Relaxed structures: Si0.75Ge0.25/Si0.875Sn0.125 on Ge(001)

Each layer is strained to the substrate's lattice, and an alloy is one quasirandom cell.

A superlattice of the two layers (Ge11Si80Sn5), relaxed in r2SCAN:
96
Lattice="7.9903 0 0 0 7.9903 0 0 0 32.5476" pbc="T T T"
Si 7.98 0.008 0.635
Si 0.022 3.995 0.594
Si 3.967 4.126 0.669
Si 4 7.866 0.701
Si 1.982 4.024 1.977
Ge 6.003 4.005 1.965
Si 1.989 7.969 1.982
Si 5.996 7.986 1.987
Si 2.032 1.999 3.274
Si 5.954 1.982 3.298
Si 1.972 5.997 3.343
Ge 6.017 6.016 3.388
Ge 0.001 1.99 4.617
Si 3.989 2.018 4.647
Si 0.036 6.001 4.714
Si 3.958 5.976 4.685
Ge 3.989 0.01 6.034
Ge 0.028 4.001 6.04
Si 3.968 3.988 6.005
Ge 0.005 7.985 6.072
Si 2.005 0.031 7.412
Si 5.985 0.001 7.43
Si 2.03 3.964 7.387
Ge 5.959 3.994 7.405
Si 2.006 1.998 8.736
Ge 2.008 5.992 8.737
Si 5.986 1.976 8.764
Si 5.985 6.014 8.768
Si 0.013 1.996 10.066
Si 3.984 1.99 10.074
Si 4.014 5.998 10.104
Si 7.975 5.993 10.095
Si 0.009 0.008 11.412
Si 3.989 0.007 11.413
Si 0.026 3.985 11.397
Si 3.971 3.986 11.388
Si 5.988 0.03 12.717
Si 2.006 3.991 12.745
Ge 5.987 3.958 12.729
Si 2.004 7.988 12.751
Si 2.023 1.993 14.075
Si 5.971 1.961 14.092
Si 2.009 5.99 14.078
Ge 5.983 6.023 14.081
Ge 0.002 1.983 15.438
Si 3.997 1.983 15.43
Si 0.02 5.995 15.395
Si 3.977 5.996 15.445
Si 7.981 4.047 16.738
Si 4.009 3.988 16.752
Si 0.008 7.925 16.767
Si 3.993 7.985 16.781
Si 1.986 4.017 18.029
Si 6.011 4.011 18.097
Si 1.987 7.954 18.093
Si 6.011 7.96 18.102
Si 1.881 2.021 19.289
Si 6.115 1.991 19.382
Si 2.013 5.951 19.433
Si 5.983 5.984 19.481
Si 0.056 2.013 20.761
Sn 3.948 2.01 20.769
Si 0.029 5.965 20.759
Si 3.971 5.956 20.833
Si 0.14 7.972 22.035
Si 0.031 4.004 22.138
Si 3.845 7.881 22.184
Si 3.979 4.076 22.286
Sn 6.031 0.069 23.48
Si 6.04 3.94 23.484
Si 1.961 4.028 23.586
Si 1.946 7.949 23.577
Si 1.883 1.998 24.856
Si 6.122 2.128 24.951
Si 1.967 5.987 24.996
Sn 5.997 5.887 25.108
Si 0.033 2.031 26.35
Sn 3.976 2.025 26.356
Si 0.138 5.982 26.467
Si 3.842 5.977 26.485
Si 0.023 0.007 27.707
Si 0.056 4.007 27.754
Si 3.97 7.906 27.838
Si 3.942 4.091 27.889
Si 6.035 4.037 29.085
Si 1.954 7.988 29.117
Si 6.033 7.958 29.076
Si 1.954 4.008 29.183
Si 6.108 2 30.348
Si 1.878 1.984 30.412
Si 1.96 6.016 30.497
Si 6.027 6 30.477
Sn 4.004 1.991 31.813
Si 7.979 1.991 31.808
Si 3.995 6.007 31.794
Si 7.987 6.008 31.85
